Relaxed structures: amorphous Sb40S30Se30

A learned potential made each cell by melting and quenching, and DFT then relaxed it at 0 K.

A cell of the glass, with its volume free (30 S, 40 Sb and 30 Se atoms), relaxed in r2SCAN+rVV10:
100
Lattice="14.2464 0 0 0 14.2464 0 0 0 14.2464" pbc="T T T"
Sb 11.311 8.079 0.021
Se 6.377 5.947 0.231
S 5.119 12.584 0.539
Se 3.52 3.581 0.911
Sb 6.13 3.481 1.17
Se 14.221 6.924 1.267
Sb 0.005 12.417 1.439
Se 1.854 0.017 1.458
S 12.336 3.455 1.452
Se 10.07 6.441 1.609
S 6.989 9.956 1.8
Sb 4.652 10.635 1.935
Sb 9.979 0.32 2.155
S 7.457 0.694 2.209
Sb 0.171 4.545 2.424
Sb 1.342 8.77 2.511
Se 12.508 9.898 2.609
S 12.594 13.776 2.809
S 3.56 7.613 2.86
Sb 7.275 7.961 3.205
S 9.465 12.478 3.275
Se 4.568 1.522 3.922
Sb 8.415 3.985 3.999
S 10.509 1.882 4.104
Sb 11.603 7.826 4.081
Se 5.985 5.152 4.177
Se 9.369 9.187 4.17
Sb 11.733 11.9 4.198
Se 4.976 11.978 4.246
Se 0.355 1.78 4.273
Sb 6.749 0.065 4.444
S 13.265 5.027 4.533
Se 2.61 4.655 4.555
S 0.459 12.157 4.625
S 0.849 8.303 4.848
Sb 2.165 14.102 5.008
Sb 3.027 7.185 5.257
S 6.111 8.387 5.401
Se 9.766 5.484 5.622
Sb 11.988 0.689 5.745
Sb 4.966 3.352 5.752
Se 7.556 2.421 5.904
Sb 0.513 3.747 6.022
Sb 5.843 10.589 6.439
Se 11.869 9.029 6.478
Sb 0.436 11.153 6.913
Sb 9.3 8.587 7.038
Se 8.322 11.059 7.063
S 2.762 11.992 7.112
S 2.031 1.136 7.157
Se 9.864 14.124 7.168
S 12.383 2.591 7.275
S 5.462 13.873 7.518
Sb 10.137 3.671 7.591
S 1.008 6.797 7.773
Se 13.535 13.237 8.058
Sb 11.128 12.316 8.51
Sb 3.298 13.885 8.643
Se 11.51 5.481 8.796
Se 7.43 6.359 8.795
Sb 7.256 1.021 8.897
Sb 2.74 5.919 9.436
Sb 13.953 8.163 9.403
S 4.168 8.211 9.485
S 10.332 8.673 9.482
S 1.044 10.201 9.588
Se 5.256 2.577 9.662
S 1.479 3.382 9.806
Sb 9.591 6.494 10.318
Se 9.035 2.704 10.4
S 7.104 9.792 10.382
Se 7.422 13.386 10.725
Se 11.434 13.749 10.709
Sb 6.161 7.582 10.87
S 4.13 11.703 10.989
Sb 13.736 4.408 11.138
Se 1.116 6.871 11.312
Sb 6.865 3.812 11.367
Sb 2.918 9.571 11.433
Sb 9.894 10.551 11.553
S 4.074 5.101 11.756
Sb 13.627 12.201 11.755
S 1 0.606 11.898
Sb 2.722 2.746 11.89
S 12.359 10.06 12.027
Se 11.998 2.492 12.131
Sb 9.263 0.054 12.324
Sb 6.122 10.994 12.387
S 12.048 6.09 12.797
Se 9.078 8.534 13.006
S 0.91 3.952 13.205
S 4.825 9.006 13.221
Se 6.55 2.015 13.256
Se 1.552 11.179 13.512
Sb 3.052 13.336 13.483
Sb 13.892 1.541 13.746
Se 9.213 12.126 13.694
S 12.718 13.261 13.84
Sb 10.802 4.372 14.058
Sb 3.812 5.977 14.084

A cell of the glass, with its volume free (30 S, 40 Sb and 30 Se atoms), relaxed in r2SCAN+rVV10:
100
Lattice="14.3271 0 0 0 14.3271 0 0 0 14.3271" pbc="T T T"
Se 2.299 2.783 0.091
Sb 4.914 6.229 0.094
S 6.33 2.237 0.432
S 11.663 12.84 0.697
Se 9.968 1.588 0.78
Se 1.051 13.168 0.837
Se 8.141 5.116 1.189
S 0.501 5.599 1.376
Sb 7.798 13.332 1.385
Se 8.538 10.874 1.563
Se 5.267 12.564 1.598
S 13.433 2.225 1.651
Sb 4.447 1.213 1.855
Se 13.674 9.021 2.132
Sb 12.087 6.938 2.203
S 5.52 7.475 2.155
Sb 1.236 3.461 2.389
Sb 8.455 2.857 2.512
S 4.149 3.695 2.617
Sb 1.406 7.519 2.62
Sb 10.847 11.509 2.594
S 10.095 8.25 2.955
Sb 14.029 13.855 3.049
Sb 7.512 6.522 3.261
S 2.849 10.635 3.283
Sb 5.325 10.618 3.347
Se 10.726 3.784 3.648
Se 10.339 13.795 3.714
Se 2.064 0.385 3.916
Se 5.868 0.935 4.11
S 14.18 11.842 4.588
Sb 4.796 3.158 4.93
S 6.801 4.619 4.852
Se 0.705 6.826 5.086
Sb 2.197 12.202 5.094
Sb 13.441 3.477 5.23
Sb 10.881 9.067 5.2
S 8.902 10.515 5.366
Sb 3.174 7.677 5.472
Se 5.592 12.087 5.491
S 13.112 1.038 5.683
Sb 9.052 12.955 5.826
S 6.183 8.442 5.904
Sb 9.725 4.247 6.077
S 9.235 1.685 6.42
Se 9.812 7.195 6.686
Se 1.181 3.462 6.823
S 12.015 4.235 7.077
Se 3.72 5.761 7.097
Sb 0.811 0.942 7.224
Se 2.776 9.659 7.172
S 11.007 12.934 7.33
Sb 6.211 6.484 7.404
Sb 5.294 10.277 7.391
Sb 4.414 14.27 7.619
Sb 11.117 1.007 7.887
Sb 12.519 7.458 8.047
S 6.735 13.986 8.228
S 11.313 9.701 8.357
S 3.788 2.234 8.52
Sb 7.436 2.11 8.654
Sb 8.772 9.206 8.846
S 8.917 4.532 8.893
Se 14.198 11.539 8.875
Se 0.686 7.801 9.034
S 3.696 12.56 9.248
Se 14.039 1.117 9.587
Se 5.824 7.976 9.551
Se 9.36 1.007 10.066
Sb 11.884 11.609 10.115
Sb 10.719 3.695 10.304
Sb 0.29 5.516 10.276
Se 12.073 6.238 10.333
Se 8.679 11.183 10.613
Sb 0.869 13.201 10.604
S 9.243 7.615 10.678
S 6.308 2.196 11.047
Sb 3.948 2.708 10.971
Sb 6.61 5.9 11.012
S 4.167 5.179 11.13
Sb 5.468 12.924 11.187
Sb 2.495 8.116 11.576
Se 12.117 9.677 11.898
Se 1.469 10.539 12.05
S 5.261 10.652 12.107
S 13.132 13.19 12.097
S 9.547 4.415 12.364
S 0.839 6.553 12.416
Sb 9.542 9.42 12.372
Se 13.16 3.542 12.466
Se 3.663 13.833 12.832
S 6.635 7.28 13.039
Sb 8.126 1.514 13.173
S 7.82 13.375 13.246
Sb 3.456 11.297 13.679
Sb 0.07 1.503 13.837
Se 11.519 7.02 14.025
Sb 13.555 11.537 13.984
Sb 11.309 4.358 14.115
Se 3.209 8.224 14.171

A cell of the glass, with its volume free (30 S, 40 Sb and 30 Se atoms), relaxed in r2SCAN+rVV10:
100
Lattice="14.3091 0 0 0 14.3091 0 0 0 14.3091" pbc="T T T"
Sb 8.502 4.892 0.08
S 0.624 10.5 0.247
Sb 4.385 10.947 0.205
Sb 13.18 13.697 0.229
Sb 1.78 8.219 0.264
Sb 4.121 2.178 0.669
Se 3.186 5.303 0.736
Se 6.848 11.352 0.767
S 8.82 2.526 0.891
Se 11.279 12.2 1.149
Sb 12.827 9.582 1.249
Sb 11.214 2.826 1.301
S 4.472 14.097 1.352
Se 14.1 7.148 1.518
Se 1.738 1.723 1.559
Sb 7.617 8.211 1.649
Sb 6.856 13.81 2.012
Sb 1.367 4.217 2.285
S 8.263 5.882 2.37
S 13.549 0.071 2.683
S 9.64 9.265 2.689
Sb 1.629 12.354 2.823
S 4.68 7.428 3.108
Sb 5.327 5.095 3.373
S 6.627 2.016 3.451
S 10.212 0.894 3.683
Se 3.366 10.554 3.654
S 14.149 10.951 3.838
Sb 11.797 13.311 4.045
Se 2.974 4.112 4.314
Se 5.998 13.011 4.339
Sb 4.476 0.929 4.373
Sb 1.413 9.089 4.512
Se 12.626 3.881 4.73
S 11.985 7.494 4.744
Sb 9.523 8.081 4.837
Sb 0.712 1.337 5.01
S 2.096 13.568 4.955
Sb 7.598 1.238 5.599
Se 8.723 3.691 5.655
Sb 4.442 7.693 5.667
Sb 10.956 2.202 5.759
Se 5.944 5.578 5.897
Se 6.327 9.47 5.896
Se 13.078 -0.001 6.15
Se 9.906 10.254 6.224
Se 0.744 6.061 6.421
Sb 12.502 9.937 6.52
Sb 12.4 5.904 6.623
Se 5.321 1.672 6.783
S 1.439 9.768 6.928
S 1.723 1.612 7.303
Se 4.024 12.281 7.346
Se 7.718 12.314 7.863
Se 9.436 6.486 7.973
Sb 3.652 4.619 8.211
S 12.56 8.282 8.31
Sb 7.429 9.533 8.321
Se 12.545 11.97 8.283
Sb 1.666 12.822 8.291
Sb 0.009 3.073 8.373
Sb 1.09 7.757 8.364
Se 3.808 7.208 8.547
Sb 8.461 4.013 8.598
S 10.689 2.86 8.703
Sb 5.552 12.688 9.375
S 7.568 1.433 9.542
S 1.685 4.276 9.745
Sb 9.654 12.739 9.733
S 5.565 10.262 9.857
S 2.316 0.038 10.132
Se 5.322 4.42 10.233
S 1.392 11.03 10.188
Se 13.549 1.564 10.283
Se 12.644 5.591 10.333
Se 9.975 10.195 10.333
Sb 12.842 10.42 10.324
Sb 9.72 6.839 10.522
Se 7.07 7.464 10.456
Sb 5.216 1.868 10.707
Sb 11.606 3.246 10.984
S 8.944 4.587 11.119
Sb 8.614 1.255 11.753
Se 12.104 12.614 11.823
Se 8.049 12.993 11.849
Sb 1.792 12.771 11.92
Sb 7.072 9.362 12.222
S 1.212 7.427 12.258
Se 4.336 12.466 12.359
Sb 2.402 4.61 12.522
S 3.155 2.114 12.684
S 6.546 2.069 12.794
Sb 13.374 6.254 12.885
Sb 10.391 11.004 13.084
S 0.134 4.034 13.29
S 11.963 9.085 13.256
Se 4.861 8.637 13.381
S 8.626 7.921 13.726
S 11.821 1.271 13.767
S 10.984 4.963 14.271

A cell of the glass, with its volume free (30 S, 40 Sb and 30 Se atoms), relaxed in r2SCAN+rVV10:
100
Lattice="14.3537 0 0 0 14.3537 0 0 0 14.3537" pbc="T T T"
Sb 12.489 12.679 0.023
Se 12.235 4.348 0.108
Se 5.029 8.241 0.187
S 0.497 13.753 0.456
Sb 13.41 2.076 0.551
Se 14.141 9.591 0.796
Se 8.472 2.077 0.884
Sb 4.595 5.841 1.124
Sb 4.35 0.181 1.239
Sb 1.519 11.651 1.241
Sb 7.815 7.563 1.269
Sb 0.606 5.562 1.504
Se 4.778 2.61 1.741
S 1.138 3.163 1.678
Se 9.423 12.281 1.733
Se 10.383 6.83 1.875
Sb 10.801 3.925 2.28
S 12.131 1.631 2.639
Se 6.524 6.023 2.946
Sb 11.967 10.187 2.851
Se 2.791 6.261 2.959
Se 6.189 13.904 3.103
S 4.508 9.983 3.177
Sb 7.35 1.944 3.309
S 13.596 11.964 3.33
Sb 2.239 9.247 3.803
S 12.535 4.837 3.87
Se 7.998 9.505 3.996
S 2.815 0.353 4.111
Sb 0.012 0.807 4.144
Sb 8.539 12.777 4.107
Sb 2.972 2.843 4.293
Se 13.076 8.416 4.328
S 9.273 0.734 4.469
Sb 10.975 6.649 4.454
Sb 5.598 8.626 4.947
S 10.807 11.371 4.998
Se 9.153 4.227 5.144
Se 2.018 11.465 5.435
S 0.662 2.764 5.453
S 2.812 7.976 5.816
Sb 13.707 11.686 5.874
Sb 11.289 3.11 6.037
Sb 9.654 9.429 6.016
Sb 4.505 14.27 6.044
Se 4.866 2.482 6.219
S 13.453 14.113 6.165
S 5.331 10.54 6.556
Se 11.945 5.343 7.324
Se 7.381 7.344 7.281
S 0.179 8.636 7.606
Sb 2.358 9.848 7.552
Sb 10.124 14.007 7.596
S 8.667 10.892 7.716
S 2.97 13.973 7.91
Se 7.539 13.987 8.046
S 10.464 2.011 8.249
Se 1.345 5.069 8.264
Sb 5.669 5.66 8.385
Sb 6.604 9.65 8.478
Se 0.563 12.017 8.702
S 0.064 1.527 8.858
Sb 9.426 5.369 8.899
Sb 2.661 1.829 8.994
Sb 7.486 1.985 9.113
Sb 13.402 4.433 9.409
Se 4.21 7.573 9.353
Sb 13.698 9.917 9.475
S 10.067 7.599 9.689
Se 11.086 13.246 9.946
Se 5.277 1.112 10.266
S 7.112 5.195 10.297
Sb 2.189 6.199 10.421
Se 4.585 11.395 10.399
S 13.422 6.629 10.632
Sb 9.842 11.072 10.698
S 10.565 4.381 10.905
S 3.689 4.346 11.147
Sb 14.308 0.97 11.186
Se 1.28 9.309 11.222
S 2.399 0.751 11.274
S 7.872 12.398 11.297
Sb 2.198 11.787 11.494
Se 8.508 1.729 11.553
Se 7.496 8.88 11.642
Sb 11.177 6.609 11.672
S 0.109 3.343 12.076
S 13.568 11.913 12.253
Sb 5.973 6.888 12.355
Sb 6.18 10.989 12.422
Sb 6.146 2.134 12.538
Sb 13.013 9.588 12.767
Sb 2.396 3.451 13.071
Se 10.556 10.651 13.301
Se 11.331 0.429 13.427
S 5.659 14.239 13.51
Se 7.875 5.722 13.738
S 1.886 5.812 13.727
S 3.076 11.236 13.772
Sb 8.841 14.061 14.2

A cell of the glass, with its volume free (30 S, 40 Sb and 30 Se atoms), relaxed in r2SCAN+rVV10:
100
Lattice="14.253 0 0 0 14.253 0 0 0 14.253" pbc="T T T"
Sb 9.599 9.453 0.258
S 7.303 4.454 0.415
Sb 2.144 2.07 0.606
Sb 0.687 9.609 0.619
S 8.651 11.728 0.598
S 2.069 11.603 0.721
Se 12.404 7.461 0.858
Se 1.532 4.527 1.183
Sb 3.987 5.433 1.418
Se 12.359 3.648 1.735
Sb 10.602 5.893 1.754
S 3.298 7.737 1.972
Sb 6.614 8.125 2.025
Sb 10.078 13.071 2.09
Sb 5.726 10.973 2.275
S 0.868 0.862 2.368
Se 9.124 8.475 2.691
Se 4.509 0.016 2.768
Se 11.933 11.354 2.873
Se 7.949 1.141 3.01
Sb 6.29 3.136 3.253
Sb 13.931 6.697 3.255
Sb 2.235 13.336 3.562
Se 0.198 9.237 3.831
S 4.156 5.131 4.021
S 11.591 6.239 4.031
S 3.915 10.611 4.002
S 7.274 11.635 4.062
Se 8.005 4.882 4.177
Sb 3.523 7.475 4.47
Sb 11.162 3.422 4.617
Se 13.9 3.355 4.693
Sb 2.957 2.592 4.789
Sb 6.394 13.94 4.765
Se 6.083 7.94 4.892
Se 11.015 0.756 5.019
Sb 13.698 0.65 5.214
Sb 11.243 11.616 5.38
Se 5.472 2.285 5.668
S 2.172 0.399 5.765
Se 0.459 6.524 5.883
Se 11.385 9.076 6.051
Sb 5.311 10.337 6.06
S 13.594 12.084 6.115
Sb 14.049 9.047 6.417
S 4.799 12.991 6.6
Se 8.298 13.933 6.67
S 2.426 3.91 6.827
Sb 7.854 4.391 6.769
Se 2.957 9.42 7.067
Se 11.15 4.138 7.171
Sb 14.191 4.178 7.244
S 8.911 6.605 7.158
S 13.58 1.249 7.65
S 5.736 5.348 7.622
Sb 11.076 1.464 7.958
Sb 6.777 7.536 8.036
Se 10.624 12.844 8.42
Sb 6.5 13.289 8.439
S 1.875 12.614 8.598
Sb 13.583 12.496 8.676
S 7.288 10.951 8.789
Se 4.068 1.343 8.912
Sb 10.647 9.793 8.91
S 1.419 6.972 9.241
Sb 3.538 3.764 9.365
Se 11.604 7.301 9.414
S 13.062 10.126 9.36
Sb 2.213 9.345 9.609
S 1.19 3.589 10.091
Sb 9.554 5.767 10.101
S 7.699 7.361 10.335
Sb 1.847 0.07 10.452
S 4.466 8.987 10.533
Se 11.669 1.62 10.562
Sb 10.958 13.377 11.024
Se 8.382 13.766 11.182
Sb 7.697 11.196 11.264
Se 8.105 3.059 11.415
Sb 1.359 5.728 11.39
S 10.007 10.373 11.398
Sb 5.494 1.102 11.633
Se 0.267 12.445 11.587
S 13.227 5.267 11.81
Se 4.259 3.396 12.233
Sb 12.158 7.427 12.153
Se 3.626 13.612 12.236
Sb 6.425 5.008 12.386
S 10.085 6.176 12.548
S 1.441 8.782 12.572
Sb 3.91 8.986 12.951
Se 0.245 1.869 13.083
S 4.245 6.583 13.219
Se 7.307 8.603 13.693
Sb 12.02 2.453 13.772
Sb 8.243 2.247 13.912
S 6.227 0.909 14.05
S 12.941 10.801 14.09
Sb 14.194 12.954 14.11
Se 11.349 14.108 14.199

A cell of the glass, with its volume free (30 S, 40 Sb and 30 Se atoms), relaxed in r2SCAN+rVV10:
100
Lattice="14.2475 0 0 0 14.2475 0 0 0 14.2475" pbc="T T T"
Sb 13.669 10.679 0.241
S 0.943 13.828 0.275
S 5.62 10.571 0.542
Se 0.473 6.404 0.789
Sb 3.031 12.679 0.762
Se 11.112 8.089 0.858
Sb 1.902 3.99 0.98
Sb 8.535 8.168 1.049
Se 8.808 13.731 1.111
Sb 7.931 4.469 1.179
Sb 12.455 4.52 1.154
Se 5.329 4.992 1.439
Sb 6.396 0.616 1.547
Se 14.089 2.593 1.563
Se 10.519 2.642 1.813
Se 3.458 1.687 2.003
Sb 7.181 11.154 2.406
S 3.232 8.386 2.491
S 13.837 9.522 2.515
S 12.506 14.044 2.811
S 7.162 2.344 3.108
Sb 5.899 7.413 3.061
S 8.441 6.867 3.186
Sb 1.223 7.133 3.18
Se 1.527 12.295 3.226
S 2.27 4.763 3.336
Sb 11.675 8.562 3.343
Sb 4.747 3.426 3.504
S 12.279 5.367 3.471
S 10.437 10.728 3.543
Se 5.94 13.165 3.516
Sb 10.46 0.676 3.795
Sb 3.64 10.393 4.136
Sb 10.186 4.336 4.357
Se 6.406 9.75 4.504
Sb 13.108 12.521 4.647
Sb 2.449 14.114 4.884
Se 4.978 6.246 5.138
S 11.247 2.384 5.489
Sb 0.296 3.874 5.753
Se 2.471 8.984 5.976
Sb 9.964 11.001 5.979
S 11.051 13.233 6.04
Se 0.168 14.223 6.131
Sb 7.688 1.189 6.161
S 2.662 3.465 6.292
Se 10.537 6.038 6.322
S 3.694 12.349 6.269
Se 0.093 6.436 6.375
Se 5.129 1.448 6.472
Se 12.107 9.696 6.653
Sb 6.991 6.488 6.989
S 7.857 3.44 7.173
Sb 1.884 11.061 7.451
Se 6.373 8.944 7.801
S 14.11 3.331 8.215
Sb 10.027 4.343 8.174
Se 7.79 13.824 8.241
S 5.198 5.391 8.373
S 2.289 0.552 8.645
Sb 4.742 14.237 8.648
Sb 2.317 3.003 8.696
Sb 0.318 6.155 8.933
Sb 4.194 8.167 8.962
S 0.339 8.858 9.001
Se 11.081 0.779 9.256
Sb 12.083 9.81 9.282
S 9.817 11.401 9.339
Se 8.68 6.246 9.405
Se 12.015 6.388 9.434
Se 3.569 10.736 9.439
Se 13.331 12.082 9.64
Sb 8.55 1.452 9.864
S 5.367 1.859 10.273
Sb 6.326 5.143 10.566
Sb 8.485 9.88 10.807
S 6.42 11.182 10.913
Sb 12.724 2.577 10.954
Sb 11.207 13.03 10.971
Se 5.805 7.735 11.185
Sb 1.144 9.853 11.281
S 2.156 7.585 11.379
S 10.624 3.669 11.72
S 8.512 14.183 11.756
Se 3.874 4.715 11.886
Sb 11.782 5.883 12.018
S 1.942 2.054 12.063
Sb 1.16 13.962 12.087
Se 14.016 4.664 12.24
S 3.864 13.327 12.43
Sb 4.324 1.567 12.537
S 13.331 9.094 12.617
Se 12.815 0.629 12.678
Sb 3.911 7.016 12.988
Se 9.194 10.821 13.161
Sb 6.884 12.146 13.15
S 7.538 2.785 13.605
Sb 9.607 1.402 13.695
S 8.044 6.373 13.687
Se 2.014 10.365 14.183
